Relaxed structures from a DFT study of an O vacancy near the interface of amorphous HfO2 on monolayer MoS2

They can include metastable forms and reference structures, such as a clean host or a free molecule. Learned potentials proposed many of the starting structures, and made any amorphous part.

A periodic cell (H8Hf46Mo16O95S32, charge +2), relaxed in r2SCAN+rVV10:
197
Lattice="12.6898 0 0 0 10.9897 0 0 0 19.6023" pbc="T T T"
S 1.344 1.569 1.52
S 4.506 1.575 1.525
S 7.681 1.567 1.508
S 10.868 1.581 1.543
S 2.927 4.312 1.55
S 6.096 4.303 1.52
S 9.291 4.288 1.533
S 12.453 4.298 1.529
S 10.87 7.034 1.484
S 1.354 7.053 1.511
S 4.497 7.08 1.54
S 7.681 7.052 1.492
S 2.942 9.822 1.513
S 6.093 9.828 1.53
S 9.283 9.842 1.496
S 12.472 9.815 1.476
Mo 7.686 8.89 3.043
Mo 10.88 8.883 3.017
Mo 12.448 0.635 3.068
Mo 2.924 0.657 3.082
Mo 6.1 0.657 3.081
Mo 9.268 0.659 3.073
Mo 1.343 3.393 3.098
Mo 4.519 3.398 3.091
Mo 7.688 3.397 3.072
Mo 10.87 3.401 3.11
Mo 2.933 6.148 3.092
Mo 6.101 6.149 3.064
Mo 9.27 6.141 3.051
Mo 12.455 6.141 3.068
Mo 1.354 8.89 3.055
Mo 4.519 8.905 3.087
S 1.314 1.547 4.616
S 4.516 1.564 4.643
S 7.68 1.57 4.639
S 6.111 4.328 4.628
S 9.264 4.328 4.639
S 1.348 7.067 4.632
S 4.532 7.069 4.635
S 7.691 7.07 4.608
S 10.848 7.066 4.585
S 2.924 9.816 4.639
S 6.121 9.807 4.636
S 9.288 9.775 4.56
S 12.453 9.774 4.587
S 10.85 1.544 4.664
S 2.944 4.315 4.66
S 12.455 4.33 4.655
H 8.938 10.087 6.721
H 11.337 7.23 6.913
O 2.451 1.873 7.096
H 8.997 3.268 7.154
H 6.36 5.271 7.337
O 12.171 7.331 7.394
O 11.938 10.591 7.371
O 9.148 10.719 7.418
O 6.663 6.177 7.514
O 3.605 6.562 7.489
Hf 10.737 1.123 7.611
O 12.184 2.393 7.745
O 5.337 3.731 7.726
O 1.636 4.577 7.665
O 4.323 9.567 7.746
O 8.979 2.7 7.945
Hf 3.11 0.313 7.984
O 1.897 9.586 7.958
Hf 3.664 4.719 8.19
O 5.066 0.923 8.26
O 11.046 4.846 8.359
Hf 12.617 9.122 8.415
Hf 1.264 2.718 8.491
O 7.543 8.878 8.471
Hf 0.116 5.661 8.587
Hf 6.545 2.476 8.674
Hf 3.249 8.053 8.659
Hf 5.904 10.031 8.867
O 1.311 7.361 9.128
Hf 7.207 6.928 9.2
O 7.358 0.529 9.319
O 9.119 6.333 9.384
O 10.677 8.761 9.412
Hf 9.052 9.972 9.432
O 10.412 0.624 9.496
O 1.811 0.913 9.487
O 7.454 4.281 9.519
O 3.108 3.231 9.554
Hf 9.592 4.313 9.59
O 5.315 7.954 9.55
O 0.673 4.111 10.028
O 3.606 5.652 10.042
O 0.439 9.644 10.342
O 12.132 6.434 10.413
O 5.854 2.477 10.514
O 11.059 3.107 10.633
O 5.405 10.524 10.748
O 3.143 8.362 10.818
Hf 10.172 7.271 10.941
O 8.409 8.449 10.855
O 8.428 2.548 11.03
O 6.538 6.124 11.037
Hf 0.831 7.814 11.183
Hf 0.996 0.454 11.285
Hf 10.147 1.507 11.346
Hf 4.663 6.841 11.29
O 8.727 10.857 11.342
Hf 2.81 4.032 11.371
O 10.199 5.26 11.388
Hf 6.892 0.956 11.459
Hf 6.823 4.086 11.539
Hf 12.134 4.616 11.662
O 1.453 5.537 11.931
O 1.717 2.281 12.049
O 11.618 8.188 12.102
O 11.932 0.701 12.2
O 4.811 4.34 12.164
Hf 4.112 9.932 12.215
O 2.121 10.344 12.397
O 5.449 8.429 12.486
Hf 8.214 9.22 12.776
O 4.614 0.654 12.973
O 8.173 4.623 13.037
O 9.261 7.338 13.004
O 1.49 7.945 13.016
O 6.799 2.397 13.059
O 3.708 6.577 13.099
O 7.039 10.778 13.198
O 9.749 1.644 13.334
O 12.285 3.558 13.388
O 9.917 9.782 13.526
O 2.746 4.033 13.611
O 12.184 6.131 13.627
Hf 1.777 6.093 13.972
Hf 1.309 2.595 14.136
O 6.024 5.867 14.132
Hf 11.039 7.908 14.074
Hf 11.117 0.318 14.176
Hf 8.517 3 14.305
Hf 5.029 7.625 14.348
Hf 4.614 4.416 14.394
Hf 8.054 6.242 14.416
Hf 1.591 9.469 14.377
Hf 5.899 0.895 14.492
O 7.183 8.267 14.454
O 3.657 9.213 14.498
O 12.249 9.569 14.512
O 1.7 0.553 14.617
O 4.736 2.481 15.112
Hf 11.566 4.773 15.165
O 9.991 6.147 15.152
O 12.432 1.743 15.344
O 0.948 4.58 15.31
O 3.486 5.838 15.415
O 1.474 7.565 15.355
O 10.186 3.255 15.458
O 7.811 4.505 15.534
O 7.509 1.762 15.56
O 5.689 10.312 15.713
O 10.154 0.52 15.844
O 9.935 8.698 15.9
O 2.247 2.603 16.095
O 12.02 6.631 16.299
O 5.187 7.799 16.337
O 7.823 6.903 16.5
O 1.693 9.697 16.541
O 5.283 4.481 16.575
Hf 7.082 8.866 16.612
Hf 1.272 0.741 16.695
Hf 3.921 9.557 16.794
Hf 11.214 2.094 17.042
Hf 4.234 2.492 17.102
O 11.823 4.125 17.147
Hf 10.205 7.103 17.121
Hf 0.846 7.755 17.224
O 8.07 10.496 17.185
O 3.344 0.538 17.268
Hf 1.218 4.002 17.286
O 12.09 0.101 17.382
Hf 7.203 5.045 17.354
Hf 3.804 6.018 17.417
Hf 10.263 10.175 17.402
Hf 7.74 1.527 17.543
O 1.623 5.955 17.806
O 3.063 7.954 17.752
O 5.789 1.593 17.917
O 11.642 8.445 17.948
O 0.519 2.225 17.987
O 3.231 4.03 18.029
O 7.861 3.411 18.147
O 5.61 9.391 18.14
O 9.762 1.241 18.21
O 9.18 5.647 18.215
O 8.983 8.487 18.27
O 5.649 6.087 18.488
H 5.815 10.217 18.602
H 9.559 4.875 18.652
H 5.8 6.836 19.078
H 8.848 8.268 19.198

A periodic cell (H8Hf46Mo16O95S32), relaxed in r2SCAN+rVV10:
197
Lattice="12.6898 0 0 0 10.9897 0 0 0 19.6023" pbc="T T T"
S 4.426 1.55 1.509
S 1.253 1.556 1.523
S 7.606 1.553 1.518
S 2.866 4.291 1.545
S 6.024 4.291 1.51
S 9.217 4.264 1.54
S 12.389 4.277 1.518
S 1.26 7.048 1.491
S 7.612 7.042 1.485
S 10.79 7.011 1.483
S 4.422 7.068 1.523
S 2.88 9.822 1.466
S 6.01 9.826 1.528
S 9.213 9.832 1.481
S 12.399 9.784 1.481
S 10.792 1.565 1.567
Mo 1.319 8.882 3.032
Mo 7.625 8.887 3.028
Mo 10.784 8.859 3.012
Mo 2.843 0.629 3.065
Mo 6.001 0.646 3.094
Mo 9.184 0.623 3.082
Mo 12.376 0.6 3.079
Mo 1.274 3.382 3.096
Mo 4.473 3.372 3.076
Mo 7.595 3.388 3.075
Mo 10.817 3.404 3.117
Mo 2.843 6.142 3.069
Mo 6.026 6.136 3.052
Mo 9.191 6.121 3.053
Mo 12.373 6.113 3.058
Mo 4.424 8.906 3.076
S 1.242 1.536 4.616
S 7.606 1.562 4.645
S 2.89 4.308 4.64
S 6.038 4.325 4.636
S 9.183 4.31 4.644
S 10.775 7.044 4.585
S 1.272 7.05 4.626
S 4.448 7.054 4.61
S 7.612 7.064 4.596
S 9.21 9.748 4.57
S 12.384 9.728 4.58
S 6.031 9.793 4.638
S 4.411 1.466 4.703
S 10.775 1.522 4.662
S 12.404 4.326 4.666
S 2.911 9.85 4.686
H 9.014 10.14 6.667
H 11.459 7.413 6.905
Hf 3.54 0.132 7.016
H 9.011 3.297 7.104
O 2.534 1.746 7.277
H 6.344 5.353 7.274
O 12.273 7.45 7.427
O 12.024 10.633 7.365
O 9.22 10.744 7.394
O 12.193 2.509 7.516
O 6.696 6.22 7.519
Hf 10.825 1.155 7.558
O 3.684 6.509 7.561
O 4.547 9.382 7.582
O 5.346 3.708 7.732
O 1.667 4.581 7.674
O 5.299 0.824 7.836
O 8.972 2.752 7.912
O 2.113 9.693 7.891
Hf 3.65 4.65 8.229
O 11.094 4.898 8.343
Hf 0.155 9.242 8.419
Hf 1.226 2.618 8.482
O 7.605 8.889 8.458
Hf 6.652 2.512 8.588
Hf 0.181 5.693 8.552
Hf 3.359 8.065 8.64
Hf 5.989 10.059 8.774
O 1.405 7.4 9.092
Hf 7.237 6.943 9.21
O 7.407 0.559 9.289
O 9.16 6.375 9.357
O 10.744 8.812 9.426
Hf 9.135 9.997 9.392
O 10.424 0.69 9.459
O 7.495 4.321 9.496
O 0.948 1.024 9.573
O 3.069 3.148 9.591
Hf 9.638 4.365 9.554
O 5.358 7.961 9.593
O 0.711 4.15 10.033
O 3.633 5.579 10.087
O 5.899 2.482 10.417
O 12.194 6.46 10.389
O 0.524 9.581 10.391
O 11.071 3.146 10.614
O 5.387 10.613 10.622
O 3.172 8.294 10.808
O 8.446 8.467 10.835
Hf 10.234 7.323 10.902
O 8.442 2.56 11.006
O 6.569 6.128 11.053
Hf 0.921 7.777 11.177
Hf 10.17 1.534 11.318
Hf 4.678 6.797 11.315
O 8.775 10.872 11.312
Hf 0.925 0.456 11.378
Hf 6.947 0.975 11.39
Hf 2.79 4 11.371
O 10.237 5.307 11.357
Hf 6.836 4.081 11.509
Hf 12.159 4.637 11.639
O 1.469 5.543 11.954
O 1.736 2.253 12.109
O 11.661 8.177 12.114
Hf 4.139 9.95 12.051
O 11.872 0.686 12.244
O 4.835 4.332 12.168
O 2.187 10.287 12.401
O 5.416 8.462 12.486
Hf 8.229 9.224 12.748
O 4.573 0.6 12.989
O 6.802 2.382 13.01
O 8.176 4.62 13.013
O 9.28 7.346 12.987
O 1.529 7.926 13.035
O 3.74 6.565 13.133
O 7.026 10.774 13.117
O 9.737 1.651 13.319
O 12.296 3.575 13.377
O 9.911 9.786 13.526
O 2.751 4.039 13.622
O 12.206 6.144 13.672
Hf 1.779 6.088 13.998
O 6.033 5.893 14.139
Hf 11.05 7.915 14.054
Hf 11.091 0.321 14.2
Hf 1.309 2.602 14.151
Hf 8.513 2.996 14.288
Hf 5.894 0.872 14.447
Hf 4.619 4.441 14.393
Hf 8.069 6.248 14.392
Hf 5.046 7.665 14.364
O 7.202 8.27 14.428
Hf 1.607 9.461 14.376
O 12.252 9.584 14.498
O 1.688 0.543 14.611
O 3.615 9.137 14.69
O 4.752 2.48 15.081
O 10.007 6.159 15.141
Hf 11.567 4.768 15.185
O 12.42 1.736 15.341
O 0.947 4.563 15.328
O 10.178 3.256 15.45
O 3.467 5.834 15.439
O 1.387 7.551 15.374
O 7.504 1.75 15.527
O 7.814 4.51 15.507
O 5.72 10.283 15.671
O 10.12 0.531 15.86
O 9.951 8.705 15.901
O 2.248 2.588 16.094
O 12.011 6.549 16.409
O 5.233 7.769 16.356
O 5.289 4.481 16.549
O 7.853 6.898 16.478
Hf 7.094 8.857 16.616
O 1.666 9.683 16.576
Hf 1.27 0.72 16.691
Hf 3.919 9.529 16.804
Hf 11.212 2.077 17.053
Hf 4.24 2.471 17.072
Hf 10.193 7.101 17.125
O 3.352 0.524 17.235
O 11.829 4.078 17.156
O 8.075 10.492 17.187
Hf 1.224 3.98 17.302
Hf 7.211 5.042 17.336
Hf 0.837 7.731 17.254
O 12.075 0.097 17.372
Hf 3.811 5.995 17.434
Hf 10.256 10.166 17.419
Hf 7.744 1.518 17.515
O 3.06 7.927 17.743
O 1.64 5.926 17.826
O 5.797 1.585 17.881
O 11.625 8.455 17.946
O 0.534 2.195 17.99
O 3.249 4.001 18.016
O 7.866 3.403 18.106
O 5.633 9.375 18.125
O 9.756 1.238 18.218
O 9.173 5.639 18.209
O 8.961 8.478 18.266
O 5.664 6.043 18.487
H 9.536 4.899 18.712
H 5.825 10.153 18.668
H 5.809 6.702 19.178
H 8.814 8.276 19.198

A periodic cell (H8Hf46Mo16O95S32, charge +2), relaxed in HSE06+D3(BJ):
197
Lattice="12.6898 0 0 0 10.9897 0 0 0 19.6023" pbc="T T T"
S 1.272 1.49 1.54
S 4.442 1.496 1.539
S 7.623 1.491 1.536
S 6.034 4.228 1.537
S 1.282 6.977 1.527
S 4.434 6.999 1.548
S 7.622 6.982 1.52
S 10.803 6.966 1.52
S 2.872 9.745 1.525
S 6.031 9.748 1.548
S 12.396 9.742 1.509
S 9.213 9.764 1.543
S 10.8 1.505 1.575
S 2.857 4.23 1.557
S 9.227 4.221 1.557
S 12.383 4.224 1.552
Mo 10.813 8.81 3.039
Mo 2.858 0.579 3.075
Mo 6.034 0.58 3.078
Mo 9.202 0.585 3.089
Mo 12.384 0.56 3.079
Mo 1.277 3.315 3.094
Mo 4.452 3.322 3.081
Mo 7.622 3.323 3.074
Mo 10.804 3.329 3.113
Mo 2.866 6.069 3.077
Mo 6.036 6.072 3.061
Mo 9.205 6.069 3.063
Mo 12.391 6.066 3.071
Mo 1.286 8.814 3.052
Mo 4.451 8.827 3.076
Mo 7.617 8.814 3.055
S 1.259 1.472 4.601
S 4.448 1.488 4.613
S 7.607 1.498 4.621
S 10.791 1.476 4.646
S 2.877 4.241 4.624
S 6.038 4.251 4.603
S 9.196 4.252 4.623
S 12.396 4.254 4.633
S 1.289 6.99 4.604
S 4.46 6.991 4.604
S 7.618 6.991 4.594
S 10.788 6.989 4.581
S 2.859 9.735 4.606
S 6.043 9.731 4.613
S 9.215 9.701 4.562
S 12.395 9.7 4.578
H 8.966 10.104 6.705
H 11.372 7.267 6.868
O 2.444 1.905 7.09
H 9.014 3.286 7.125
H 6.363 5.295 7.369
O 12.188 7.374 7.37
O 11.933 10.611 7.353
O 9.154 10.729 7.409
O 6.715 6.183 7.523
O 3.62 6.575 7.544
Hf 10.735 1.14 7.596
O 12.177 2.409 7.706
O 1.647 4.608 7.667
O 4.324 9.624 7.744
O 5.343 3.772 7.766
O 9.004 2.725 7.915
O 1.9 9.635 7.941
Hf 3.11 0.366 7.987
Hf 3.665 4.732 8.237
O 5.071 0.961 8.268
O 11.045 4.906 8.32
Hf 12.621 9.157 8.4
Hf 1.241 2.754 8.478
O 7.545 8.914 8.482
Hf 0.122 5.695 8.575
Hf 3.245 8.113 8.634
Hf 6.553 2.503 8.689
Hf 5.907 10.075 8.867
O 1.315 7.404 9.111
Hf 7.223 6.968 9.198
O 7.364 0.552 9.322
O 9.122 6.357 9.389
O 10.691 8.78 9.405
Hf 9.066 9.988 9.425
O 10.411 0.642 9.484
O 1.789 0.949 9.476
O 7.5 4.256 9.537
O 5.325 7.992 9.526
O 3.073 3.246 9.575
Hf 9.625 4.346 9.561
O 0.593 4.129 9.964
O 3.657 5.609 10.107
O 0.452 9.674 10.333
O 12.17 6.459 10.415
O 5.873 2.492 10.529
O 11.036 3.123 10.627
O 3.156 8.382 10.78
O 5.41 10.543 10.75
Hf 10.199 7.287 10.93
O 8.436 8.46 10.855
O 6.522 6.12 11.005
O 8.422 2.528 11.071
Hf 0.847 7.859 11.166
Hf 1.02 0.482 11.284
Hf 10.153 1.515 11.343
Hf 4.678 6.914 11.256
O 8.74 10.861 11.337
Hf 2.916 4.021 11.428
O 10.234 5.285 11.363
Hf 6.91 0.969 11.47
Hf 6.863 4.088 11.556
Hf 12.164 4.619 11.643
O 1.483 5.464 11.937
O 1.757 2.286 12.06
O 11.642 8.202 12.091
O 11.954 0.724 12.181
O 4.873 4.251 12.237
Hf 4.141 9.974 12.246
O 2.149 10.347 12.377
O 5.451 8.443 12.491
Hf 8.246 9.23 12.774
O 4.654 0.685 12.985
O 8.209 4.631 13.049
O 9.289 7.353 13.002
O 1.535 7.933 12.99
O 6.843 2.391 13.086
O 3.742 6.551 13.055
O 7.053 10.772 13.193
O 9.785 1.654 13.333
O 12.32 3.575 13.38
O 9.944 9.793 13.522
O 2.791 4.028 13.643
O 12.224 6.153 13.644
Hf 1.805 6.086 13.953
Hf 1.335 2.603 14.135
O 6.063 5.871 14.134
Hf 11.063 7.925 14.055
Hf 11.151 0.329 14.162
Hf 8.56 3.009 14.314
Hf 5.036 7.602 14.333
Hf 4.662 4.411 14.412
Hf 8.091 6.255 14.429
O 7.207 8.268 14.445
Hf 1.618 9.462 14.361
Hf 5.952 0.912 14.499
O 3.687 9.219 14.472
O 12.284 9.582 14.468
O 1.719 0.547 14.607
O 4.783 2.477 15.139
Hf 11.608 4.784 15.169
O 10.038 6.173 15.153
O 12.466 1.746 15.333
O 0.986 4.573 15.305
O 1.474 7.566 15.333
O 3.541 5.88 15.39
O 10.228 3.267 15.452
O 7.853 4.523 15.541
O 7.556 1.769 15.573
O 5.711 10.324 15.712
O 10.199 0.522 15.834
O 10.029 8.697 15.896
O 2.279 2.591 16.09
O 5.205 7.819 16.318
O 12.07 6.568 16.365
O 7.852 6.929 16.51
O 1.737 9.691 16.518
O 5.315 4.5 16.573
Hf 7.082 8.881 16.59
Hf 1.31 0.735 16.681
Hf 3.945 9.553 16.788
Hf 11.258 2.085 17.032
Hf 4.266 2.47 17.115
O 11.87 4.093 17.141
Hf 10.269 7.112 17.133
Hf 0.897 7.736 17.218
O 8.105 10.479 17.178
O 3.37 0.533 17.274
Hf 1.255 3.988 17.281
O 12.131 0.105 17.372
Hf 7.245 5.054 17.361
Hf 3.841 6.008 17.409
Hf 10.313 10.175 17.385
Hf 7.779 1.52 17.553
O 3.09 7.949 17.739
O 1.688 5.937 17.798
O 5.826 1.585 17.924
O 11.724 8.445 17.936
O 0.567 2.211 17.98
O 3.271 4.017 18.016
O 7.881 3.407 18.14
O 5.63 9.397 18.132
O 9.797 1.234 18.196
O 9.223 5.645 18.205
O 9.106 8.505 18.296
O 5.679 6.082 18.49
H 9.596 4.879 18.648
H 5.829 10.218 18.595
H 5.827 6.794 19.117
H 9.01 8.35 19.236

A periodic cell (H8Hf46Mo16O95S32, charge +1, net moment 1 μB), relaxed in HSE06+D3(BJ):
197
Lattice="12.6898 0 0 0 10.9897 0 0 0 19.6023" pbc="T T T"
S 7.67 1.438 1.539
S 6.084 4.177 1.544
S 1.343 6.926 1.54
S 7.671 6.93 1.524
S 10.861 6.915 1.519
S 2.93 9.693 1.542
S 9.271 9.707 1.543
S 12.459 9.689 1.516
S 1.335 1.437 1.553
S 4.496 1.442 1.553
S 10.86 1.448 1.571
S 2.916 4.178 1.573
S 9.281 4.168 1.551
S 12.447 4.172 1.554
S 4.486 6.95 1.568
S 6.082 9.692 1.557
Mo 10.871 8.757 3.041
Mo 2.915 0.524 3.094
Mo 6.089 0.526 3.089
Mo 9.257 0.532 3.084
Mo 12.443 0.509 3.086
Mo 1.334 3.262 3.105
Mo 4.509 3.268 3.095
Mo 7.677 3.271 3.074
Mo 10.861 3.277 3.106
Mo 2.921 6.016 3.095
Mo 6.092 6.019 3.072
Mo 9.261 6.017 3.06
Mo 12.446 6.013 3.075
Mo 1.343 8.761 3.066
Mo 4.506 8.775 3.094
Mo 7.671 8.76 3.061
S 1.316 1.419 4.619
S 4.506 1.436 4.631
S 7.668 1.447 4.623
S 10.842 1.427 4.636
S 2.933 4.186 4.64
S 6.101 4.196 4.612
S 9.256 4.2 4.618
S 12.445 4.201 4.635
S 1.338 6.936 4.618
S 4.518 6.936 4.62
S 7.68 6.937 4.599
S 10.842 6.935 4.582
S 9.273 9.65 4.56
S 2.912 9.677 4.624
S 6.103 9.679 4.627
S 12.447 9.65 4.588
H 9.058 10.104 6.672
H 11.351 7.302 6.92
H 9.069 3.362 7.138
O 2.474 1.871 7.166
H 6.348 5.378 7.411
O 12.19 7.404 7.38
O 11.983 10.644 7.36
O 9.213 10.751 7.365
O 12.168 2.497 7.549
O 3.626 6.613 7.533
Hf 10.776 1.166 7.575
O 1.635 4.652 7.649
O 6.693 6.27 7.558
O 5.353 3.83 7.736
O 4.336 9.673 7.741
O 9.017 2.79 7.917
O 1.928 9.667 8.008
Hf 3.123 0.371 8.199
Hf 3.655 4.756 8.209
O 5.128 1.018 8.26
Hf 1.206 2.765 8.416
O 11.063 4.931 8.379
Hf 12.654 9.185 8.433
O 7.558 8.964 8.464
Hf 0.137 5.738 8.582
Hf 6.574 2.553 8.655
Hf 3.288 8.133 8.671
Hf 5.952 10.163 8.821
O 1.318 7.426 9.102
O 7.47 0.647 9.228
Hf 7.198 7.047 9.242
O 9.099 6.386 9.407
O 10.698 8.813 9.396
Hf 9.093 10.044 9.399
O 10.47 0.693 9.467
O 1.516 1.023 9.462
O 3.086 3.223 9.529
O 7.471 4.325 9.537
Hf 9.602 4.375 9.598
O 5.288 8.034 9.595
O 0.722 4.179 10.033
O 3.608 5.633 10.065
O 12.158 6.488 10.412
O 0.449 9.652 10.371
O 5.913 2.519 10.509
O 11.11 3.178 10.603
O 3.078 8.244 10.832
O 8.441 8.523 10.833
O 5.765 10.553 10.754
Hf 10.193 7.327 10.925
O 8.514 2.627 11.028
O 6.525 6.198 11.051
Hf 0.877 7.833 11.193
Hf 1.026 0.465 11.303
Hf 10.234 1.57 11.328
Hf 2.76 4.04 11.341
O 8.831 10.919 11.302
Hf 7.053 1.052 11.432
O 10.223 5.317 11.386
Hf 4.621 6.813 11.362
Hf 6.807 4.149 11.53
Hf 12.15 4.673 11.661
Hf 4.104 10.033 11.805
O 1.457 5.584 11.948
O 1.741 2.288 12.065
O 4.803 4.455 12.148
O 11.631 8.21 12.104
O 11.963 0.741 12.21
O 2.154 10.317 12.411
O 5.288 8.535 12.457
Hf 8.246 9.295 12.752
O 4.576 0.542 12.947
O 6.786 2.454 13.019
O 8.142 4.681 13.027
O 9.262 7.399 12.982
O 1.494 7.953 13.048
O 3.734 6.598 13.224
O 7.14 10.892 13.185
O 9.771 1.7 13.306
O 12.296 3.594 13.365
O 9.939 9.827 13.51
O 2.733 4.066 13.589
O 12.179 6.163 13.667
Hf 1.75 6.115 14.007
Hf 11.041 7.963 14.046
Hf 1.308 2.625 14.134
Hf 11.13 0.366 14.172
O 6.001 5.985 14.184
Hf 8.502 3.034 14.279
Hf 5.851 0.897 14.414
Hf 4.582 4.528 14.403
Hf 8.048 6.297 14.395
Hf 5.052 7.8 14.357
O 7.193 8.33 14.401
Hf 1.6 9.486 14.385
O 12.248 9.618 14.499
O 1.682 0.563 14.623
O 3.548 9.116 14.82
O 4.737 2.532 15.059
O 9.994 6.212 15.136
Hf 11.546 4.801 15.192
O 12.424 1.767 15.334
O 0.916 4.57 15.311
O 10.165 3.292 15.443
O 1.324 7.57 15.38
O 7.482 1.799 15.508
O 7.811 4.556 15.505
O 3.363 5.777 15.497
O 5.695 10.285 15.623
O 10.143 0.557 15.827
O 9.966 8.738 15.887
O 2.243 2.612 16.079
O 5.219 7.809 16.378
O 11.981 6.534 16.456
O 7.835 6.959 16.478
O 5.268 4.52 16.556
Hf 7.055 8.919 16.604
O 1.63 9.701 16.615
Hf 1.266 0.744 16.694
Hf 3.871 9.527 16.842
Hf 11.211 2.097 17.036
Hf 4.226 2.491 17.048
Hf 10.171 7.138 17.12
O 3.329 0.552 17.248
O 11.822 4.081 17.153
O 8.063 10.537 17.166
Hf 1.212 3.998 17.283
Hf 7.188 5.085 17.323
Hf 0.811 7.738 17.26
O 12.059 0.14 17.39
Hf 3.779 5.992 17.449
Hf 10.25 10.202 17.376
Hf 7.734 1.568 17.478
O 3.031 7.929 17.785
O 5.785 1.587 17.862
O 1.617 5.93 17.858
O 11.613 8.479 17.946
O 0.543 2.22 17.991
O 3.234 4 18.029
O 7.81 3.445 18.117
O 5.616 9.5 18.125
O 9.733 1.286 18.19
O 9.151 5.674 18.216
O 8.969 8.535 18.266
O 5.644 6.052 18.514
H 5.794 10.38 18.48
H 9.521 4.9 18.646
H 5.8 6.757 19.146
H 8.851 8.389 19.206
